Relaxed structures: La0.5Bi0.5LuO3/LaLuO3 on La0.5Bi0.5LuO3(001)

Each layer is strained to the substrate's lattice, and an alloy is one ordered cell. In a superlattice, the layers' middles were held while the interfaces relaxed.

Bulk La0.5Bi0.5LuO3, strained in its (001) plane, started from a⁻a⁻c⁻ tilts (La0.5Bi0.5LuO3), relaxed in r2SCAN:
{"group": "Pmma", "cell": {"a": 8.45, "b": 5.899, "c": 5.899}, "sites": [["Bi", "2e", 0.25, 0, 0.0492], ["La", "2f", 0.25, 0.5, 0.4814], ["Lu", "2b", 0, 0.5, 0], ["Lu", "2c", 0, 0, 0.5], ["O", "2e", 0.25, 0, 0.6323], ["O", "2f", 0.25, 0.5, 0.8697], ["O", "8l", 0.0783, 0.2501, 0.2508]]}

Bulk LaLuO3, strained in its (001) plane, started from a⁻a⁻c⁺ tilts (LaLuO3), relaxed in r2SCAN:
{"group": "Pnma", "cell": {"a": 5.899, "b": 8.388, "c": 5.899}, "sites": [["La", "4c", 0.0445, 0.75, 0.4875], ["Lu", "4a", 0, 0, 0], ["O", "4c", 0.0483, 0.25, 0.1192], ["O", "8d", 0.1963, 0.0638, 0.6971]]}

Bulk LaLuO3, strained in its (001) plane, started from a⁻a⁻c⁻ tilts (LaLuO3), relaxed in r2SCAN:
{"group": "Imma", "cell": {"a": 5.899, "b": 8.469, "c": 5.899}, "sites": [["La", "4e", 0, 0.25, 0.9748], ["Lu", "4b", 0, 0, 0.5], ["O", "4e", 0, 0.25, 0.3707], ["O", "8g", 0.25, 0.0748, 0.75]]}

A superlattice of the two layers (6 Bi, 18 La, 24 Lu and 72 O atoms), relaxed in r2SCAN:
120
Lattice="5.899 0 0 0 5.899 0 0 0 50.2397" pbc="T T T"
Lu 5.896 0.044 0.007
O 3.981 1.042 0.411
O 4.812 4.031 0.543
O 0.684 0.208 2.095
Bi 5.834 2.822 2.065
O 2.16 3.23 2.087
La 2.969 5.652 2.1
O 4.766 4.076 3.541
O 3.98 1.063 3.771
Lu 5.892 0.007 4.18
Lu 2.946 2.95 4.178
O 1.873 4.808 4.619
O 1.116 1.83 4.786
La 2.924 0.249 6.266
O 3.739 2.696 6.265
Bi 0.081 3.119 6.269
O 5.207 5.647 6.268
O 1.118 1.833 7.749
O 1.892 4.82 7.932
Lu 0 0 8.356
Lu 2.95 2.95 8.356
O 4.007 1.079 8.78
O 4.781 4.066 8.963
O 0.688 0.245 10.445
Bi 5.823 2.786 10.445
O 2.161 3.207 10.445
La 2.972 5.651 10.445
O 4.781 4.066 11.926
O 4.007 1.079 12.11
Lu 0 0 12.534
Lu 2.95 2.95 12.534
O 1.892 4.82 12.957
O 1.118 1.833 13.141
La 2.927 0.248 14.622
O 3.738 2.692 14.622
Bi 0.076 3.113 14.622
O 5.211 5.654 14.622
O 1.119 1.832 16.103
O 1.894 4.82 16.289
Lu 2.948 2.948 16.714
Lu 0.002 5.898 16.712
O 4.012 1.081 17.137
O 4.78 4.067 17.32
O 0.693 0.251 18.801
Bi 5.817 2.779 18.8
O 2.161 3.202 18.804
La 2.977 5.649 18.802
O 4.784 4.067 20.283
O 4.027 1.09 20.45
Lu 2.953 2.948 20.892
Lu 0.009 5.89 20.89
O 1.92 4.835 21.299
O 1.134 1.822 21.528
La 2.931 0.248 22.969
O 3.739 2.669 22.983
Bi 0.066 3.075 23.005
O 5.216 5.692 22.975
O 1.089 1.867 24.527
O 1.92 4.857 24.659
Lu 2.963 2.972 25.097
Lu 0.004 5.855 25.063
O 4.129 1.18 25.605
O 4.719 4.135 25.664
O 0.704 0.295 27.163
La 5.815 2.664 27.189
O 2.249 3.207 27.169
La 3.023 5.639 27.155
O 4.125 1.164 28.726
O 4.741 4.1 28.75
Lu 2.95 2.947 29.27
Lu 0.002 5.892 29.268
O 1.164 1.786 29.805
O 1.79 4.738 29.799
La 2.875 0.259 31.366
O 3.651 2.661 31.367
La 0.072 3.208 31.364
O 5.198 5.615 31.365
O 1.162 1.791 32.928
O 1.787 4.741 32.928
Lu 0 0 33.463
Lu 2.95 2.95 33.463
O 4.112 1.158 33.998
O 4.737 4.108 33.998
O 0.703 0.285 35.56
La 5.825 2.687 35.56
O 2.246 3.234 35.56
La 3.023 5.637 35.56
O 4.112 1.158 37.123
O 4.737 4.108 37.123
Lu 0 0 37.657
Lu 2.95 2.95 37.657
O 1.162 1.791 38.192
O 1.787 4.741 38.192
La 2.876 0.262 39.754
O 3.653 2.665 39.754
La 0.074 3.212 39.754
O 5.196 5.614 39.754
O 1.162 1.794 41.318
O 1.788 4.743 41.317
Lu 0 0.002 41.851
Lu 2.951 2.952 41.85
O 4.111 1.159 42.386
O 4.739 4.108 42.384
O 0.701 0.285 43.948
La 5.829 2.692 43.949
O 2.249 3.239 43.946
La 3.023 5.641 43.947
O 4.108 1.16 45.515
O 4.736 4.113 45.509
Lu 5.897 0.007 46.045
Lu 2.95 2.953 46.042
O 1.157 1.801 46.56
O 1.775 4.737 46.585
O 3.651 2.693 48.143
La 0.085 3.235 48.122
O 5.197 5.605 48.149
La 2.878 0.26 48.155
O 1.181 1.764 49.647
O 1.771 4.72 49.705
Lu 2.937 2.927 50.213
